Relaxed structures: Pa-3 PtP2(110) on I41/amd ScVO4(101)

2 cells of PtP2(110) on 3 of ScVO4(101), with [001] along [1-1-1]; the film is strained by +2.7% and −2.1% in the plane and −0.2% along its normal. The learned potential PET-MAD placed the film on the substrate, for up to three pairs of terminations. DFT then relaxed up to 6 Å on each side of the interface, with the rest of the substrate held and the rest of the film rigid, and the same atoms of each slab alone.

The interface (96 O, 88 P, 44 Pt, 24 Sc and 24 V atoms), relaxed in r2SCAN+rVV10:
276
Lattice="5.6838 0 0 -0.7455 16.3206 0 0 0 53.76" pbc="T T F"
O 5.568 2.417 6.92
O 3.918 4.631 6.923
O 1.531 7.858 6.92
O -0.12 10.071 6.923
O 3.177 13.298 6.92
O 1.526 15.511 6.923
Sc 1.305 0.971 7.165
Sc 2.951 6.411 7.165
Sc 4.597 11.851 7.165
O 1.236 5.14 7.435
O 2.882 10.58 7.435
O 4.528 16.02 7.435
O 2.872 2.129 7.619
O 4.518 7.569 7.619
O 0.48 13.009 7.619
V 4.252 3.157 7.689
V 0.215 8.597 7.689
V 1.861 14.038 7.689
V 1.338 5.213 9.081
V 2.984 10.653 9.081
V 4.63 16.093 9.081
O 1.099 0.815 9.171
O 2.745 6.256 9.171
O 4.391 11.696 9.171
O 4.392 3.26 9.42
O 0.354 8.7 9.42
O 2 14.141 9.42
O 3.98 0.384 9.834
O 1.516 3.7 9.833
O -0.058 5.824 9.834
O 3.162 9.14 9.833
O 1.588 11.264 9.834
O 4.808 14.58 9.833
Sc 2.608 1.938 10.145
Sc 4.255 7.378 10.145
Sc 0.217 12.819 10.145
Sc 5.363 3.982 11.248
Sc 1.326 9.422 11.248
Sc 2.972 14.862 11.248
O 2.27 0.042 11.619
O 0.699 2.161 11.618
O 3.916 5.482 11.619
O 2.345 7.601 11.618
O -0.122 10.922 11.619
O 3.991 13.041 11.618
O 3.551 2.635 11.848
O 5.197 8.075 11.848
O 1.159 13.516 11.848
O 1.179 5.093 12.336
O 2.825 10.534 12.336
O 4.471 15.974 12.336
V 0.901 0.668 12.401
V 2.547 6.109 12.401
V 4.193 11.549 12.401
V 3.743 2.778 13.537
V -0.295 8.218 13.537
V 1.351 13.658 13.537
O 5.111 3.793 13.602
O 1.073 9.233 13.602
O 2.719 14.673 13.602
O 1.092 0.811 14.09
O 2.739 6.251 14.09
O 4.385 11.691 14.09
O 3.934 1.29 14.348
O 2.374 3.392 14.348
O -0.103 6.731 14.348
O 4.021 8.832 14.348
O 1.543 12.171 14.348
O -0.017 14.272 14.348
Sc 0.901 4.887 14.672
Sc 2.547 10.327 14.672
Sc 4.193 15.767 14.672
Sc 2.096 1.556 15.807
Sc 3.743 6.996 15.807
Sc -0.295 12.436 15.807
O 0.623 3.051 16.131
O 4.747 5.152 16.131
O 2.269 8.491 16.131
O 0.709 10.593 16.131
O 3.915 13.931 16.131
O 2.355 16.033 16.131
O 0.259 0.192 16.389
O 1.905 5.632 16.389
O 3.551 11.072 16.389
O 3.57 2.65 16.876
V 4.938 3.665 16.942
O 5.216 8.09 16.876
V 0.901 9.105 16.942
O 1.179 13.53 16.876
V 2.547 14.546 16.942
V 0.45 0.334 18.077
O 1.818 1.35 18.143
V 2.096 5.774 18.077
O 3.465 6.79 18.143
V 3.743 11.215 18.077
O 5.111 12.23 18.143
O 5.053 3.788 18.65
O 1.093 9.254 18.631
O 2.714 14.648 18.644
O 4.767 0.962 18.839
O 2.26 4.266 18.824
O 0.715 6.391 18.838
O 3.946 9.737 18.875
O 2.366 11.812 18.908
O -0.127 15.147 18.883
Sc 3.266 2.439 19.194
Sc 4.944 7.884 19.205
Sc 0.942 13.35 19.265
Sc 0.443 4.538 20.273
Sc 2.103 9.983 20.338
Sc 3.705 15.403 20.33
O 1.334 2.652 20.472
O 3.017 0.55 20.569
O 4.713 6.089 20.631
O 3.105 8.188 20.638
O 0.67 11.544 20.781
O 4.829 13.615 20.815
O 0.181 8.668 20.941
O 2.022 14.01 21.039
O 3.915 3.113 21.096
O 1.985 5.588 21.214
O 0.242 0.162 21.327
V 1.624 1.206 21.321
V 3.318 6.676 21.41
O 3.655 11.172 21.426
V 5.049 12.164 21.635
O 0.138 4.226 22.399
V 0.375 8.734 22.637
O 1.784 9.778 22.569
V 4.357 3.306 22.711
V 2.175 14.166 22.76
O 1.807 1.413 22.946
O 3.526 15.185 22.882
O 3.372 6.693 23.069
O 0.669 7.197 23.215
Sc 1.623 5.372 23.26
O 4.736 1.853 23.426
O 4.69 9.391 23.413
O 0.827 14.923 23.372
Sc 0.151 0.132 23.455
Sc 3.241 10.755 23.462
O -0.547 12.18 23.481
O 2.394 12.648 23.632
O 3.096 4.02 23.744
P 5.058 12.926 24.98
P -0.105 5.069 25.234
P 1.05 8.931 25.807
P 1.314 0.932 25.906
Pt 2.98 12.333 25.901
Pt 3.431 4.372 25.973
P 4.938 15.542 26.034
Pt 3.518 0.133 26.108
P -0.302 7.178 26.054
Pt 3.19 8.066 26.077
P 0.747 12.266 26.642
P 1.19 4.238 26.797
P 3.711 10.25 26.83
P 4.105 2.214 26.893
Pt 0.227 10.194 27.81
Pt 0.596 2.129 27.882
P 3.489 13.411 27.907
Pt -0.005 14.277 27.911
P 2.187 15.156 27.878
P 3.897 5.281 28.004
P 2.582 7.002 27.967
Pt 0.413 6.165 28.075
P 2.836 2.09 28.73
P 2.455 10.224 28.691
P 0.07 0.043 29.017
P -0.311 8.211 29.046
Pt 3.53 0.043 29.899
P -0.097 3.2 29.93
Pt 3.339 4.1 29.948
Pt 3.159 8.217 29.913
P -0.471 11.336 29.877
Pt 2.958 12.255 29.901
P 0.711 13.152 29.912
P 1.104 4.993 29.999
P 1.305 0.047 30.816
P 0.932 8.207 30.816
P 3.869 6.17 31.048
P 3.496 14.33 31.048
P 4.079 1.193 31.936
Pt 0.593 2.074 31.94
P 2.788 2.96 31.939
Pt 0.406 6.153 31.94
P 3.707 9.354 31.936
Pt 0.22 10.234 31.94
P 2.415 11.12 31.939
Pt 0.033 14.314 31.94
P 2.626 6.14 32.833
P 2.254 14.3 32.833
P -0.121 4.1 33.061
P -0.494 12.26 33.061
Pt 3.528 0.037 33.954
P 1.283 0.935 33.957
Pt 3.341 4.112 33.956
P -0.286 7.293 33.954
Pt 3.155 8.197 33.954
P 0.911 9.095 33.957
Pt 2.968 12.273 33.956
P -0.659 15.454 33.954
P 1.118 4.127 34.848
P 0.746 12.288 34.848
P 4.055 2.089 35.08
P 3.683 10.25 35.08
Pt 0.592 2.073 35.972
P 3.893 5.273 35.969
Pt 0.406 6.154 35.972
P 2.602 7.04 35.972
Pt 0.22 10.233 35.972
P 3.52 13.434 35.969
Pt 0.034 14.315 35.972
P 2.229 15.2 35.972
P 2.813 2.06 36.865
P 2.44 10.22 36.865
P 0.065 0.02 37.094
P -0.308 8.18 37.094
Pt 3.527 0.032 37.988
P -0.1 3.213 37.986
Pt 3.341 4.117 37.986
P 1.097 5.015 37.99
Pt 3.154 8.193 37.988
P -0.473 11.373 37.986
Pt 2.969 12.277 37.986
P 0.724 13.176 37.99
P 1.305 0.047 38.881
P 0.932 8.207 38.881
P 3.869 6.17 39.113
P 3.496 14.33 39.113
P 4.079 1.193 40.001
Pt 0.593 2.074 40.005
P 2.788 2.96 40.004
Pt 0.406 6.153 40.005
P 3.707 9.354 40.001
Pt 0.22 10.234 40.005
P 2.415 11.12 40.004
Pt 0.033 14.314 40.005
P 2.626 6.14 40.898
P 2.254 14.3 40.898
P -0.121 4.1 41.126
P -0.494 12.26 41.126
Pt 3.529 0.058 42.006
P 1.278 0.969 42.048
Pt 3.337 4.097 42.034
P -0.295 7.334 41.974
Pt 3.157 8.218 42.006
P 0.906 9.13 42.048
Pt 2.965 12.257 42.034
P -0.668 15.495 41.974
P 1.112 4.1 42.913
P 0.739 12.261 42.913
P 4.045 2.076 43.249
P 3.672 10.236 43.249
Pt 0.395 6.163 43.897
P 2.588 7.008 43.929
Pt 0.022 14.324 43.897
P 2.215 15.168 43.929
P 3.92 5.301 43.991
P 3.547 13.461 43.991
Pt 0.609 2.089 44.139
Pt 0.236 10.25 44.139
P 2.806 2.007 45.093
P 2.433 10.168 45.093
P -0.321 8.097 45.255
P -0.694 16.257 45.255
Pt 3.359 4.17 45.86
P 1.18 5.144 45.928
Pt 3.074 7.99 45.902
Pt 2.986 12.33 45.86
P 0.807 13.304 45.928
Pt 2.701 16.151 45.902
P -0.154 3.366 46.14
P -0.527 11.526 46.14
P 1.045 7.266 46.869
P 0.672 15.427 46.869

The strained slab of Pa-3 PtP2(110) alone (88 P and 44 Pt atoms), relaxed in r2SCAN+rVV10:
132
Lattice="5.6838 0 0 -0.7455 16.3206 0 0 0 35.84" pbc="T T F"
P -0.136 4.955 6.964
P -0.509 13.116 6.964
P 1.388 0.764 7.709
P 1.015 8.924 7.709
P -0.311 7.112 7.913
P -0.683 15.272 7.914
Pt 3.461 4.262 8
Pt 3.173 8.106 8.02
Pt 3.088 12.422 8
Pt 2.8 16.266 8.02
P 1.151 4.18 8.648
P 0.778 12.341 8.648
P 4.106 2.095 8.787
P 3.733 10.256 8.787
Pt 0.6 2.022 9.754
Pt 0.227 10.182 9.754
P 3.907 5.284 9.949
P 2.581 6.998 9.88
P 3.534 13.444 9.949
P 2.209 15.158 9.88
Pt 0.414 6.126 9.957
Pt 0.042 14.286 9.958
P 2.841 2.041 10.637
P 2.468 10.202 10.637
P 0.087 0.027 10.969
P -0.286 8.187 10.969
P -0.08 3.152 11.831
P -0.452 11.313 11.831
Pt 3.549 0.033 11.854
Pt 3.348 4.072 11.869
P 1.11 4.964 11.907
Pt 3.176 8.193 11.854
Pt 2.975 12.232 11.869
P 0.737 13.124 11.907
P 1.322 0.024 12.761
P 0.949 8.185 12.761
P 3.886 6.147 12.993
P 3.513 14.307 12.993
P 4.097 1.17 13.881
Pt 0.61 2.051 13.884
P 2.805 2.937 13.884
Pt 0.423 6.13 13.885
P 3.724 9.331 13.881
Pt 0.237 10.211 13.884
P 2.433 11.097 13.884
Pt 0.051 14.291 13.885
P 2.644 6.117 14.778
P 2.271 14.277 14.778
P -0.104 4.077 15.006
P -0.477 12.237 15.006
Pt 3.545 0.014 15.899
P 1.301 0.912 15.902
Pt 3.358 4.09 15.9
P -0.269 7.27 15.899
Pt 3.172 8.174 15.899
P 0.928 9.073 15.902
Pt 2.985 12.25 15.9
P -0.642 15.431 15.899
P 1.135 4.104 16.793
P 0.763 12.265 16.793
P 4.073 2.066 17.025
P 3.7 10.227 17.025
Pt 0.61 2.05 17.917
P 3.91 5.25 17.913
Pt 0.424 6.131 17.917
P 2.619 7.017 17.916
Pt 0.237 10.211 17.917
P 3.538 13.411 17.913
Pt 0.051 14.292 17.917
P 2.246 15.177 17.916
P 2.83 2.037 18.81
P 2.457 10.197 18.81
P -0.29 8.157 19.039
P -0.663 16.318 19.039
Pt 3.544 0.009 19.933
P -0.082 3.19 19.931
Pt 3.359 4.094 19.931
P 1.114 4.992 19.935
Pt 3.172 8.17 19.933
P -0.455 11.35 19.931
Pt 2.986 12.255 19.931
P 0.742 13.153 19.935
P 1.322 0.024 20.826
P 0.949 8.185 20.826
P 3.886 6.147 21.057
P 3.513 14.307 21.057
P 4.097 1.17 21.946
Pt 0.61 2.051 21.949
P 2.805 2.937 21.949
Pt 0.423 6.13 21.95
P 3.724 9.331 21.946
Pt 0.237 10.211 21.949
P 2.433 11.097 21.949
Pt 0.051 14.291 21.95
P 2.644 6.117 22.842
P 2.271 14.277 22.842
P -0.104 4.077 23.071
P -0.477 12.237 23.071
P -0.278 7.311 23.919
P -0.651 15.472 23.919
Pt 3.547 0.035 23.951
P 1.296 0.946 23.992
Pt 3.355 4.074 23.979
Pt 3.174 8.195 23.951
P 0.923 9.107 23.992
Pt 2.982 12.234 23.979
P 1.129 4.077 24.858
P 0.756 12.238 24.858
P 4.062 2.053 25.194
P 3.69 10.213 25.194
Pt 0.412 6.141 25.842
Pt 0.039 14.301 25.842
P 3.937 5.278 25.936
P 2.605 6.985 25.874
P 3.564 13.438 25.936
P 2.233 15.145 25.874
Pt 0.626 2.066 26.083
Pt 0.254 10.227 26.083
P 2.823 1.984 27.038
P 2.45 10.145 27.038
P -0.304 8.074 27.2
P -0.676 16.234 27.2
Pt 3.376 4.147 27.805
Pt 3.092 7.968 27.847
Pt 3.004 12.307 27.805
Pt 2.719 16.128 27.847
P 1.197 5.121 27.872
P 0.824 13.281 27.872
P -0.137 3.343 28.085
P -0.509 11.503 28.085
P 1.062 7.243 28.814
P 0.69 15.404 28.814
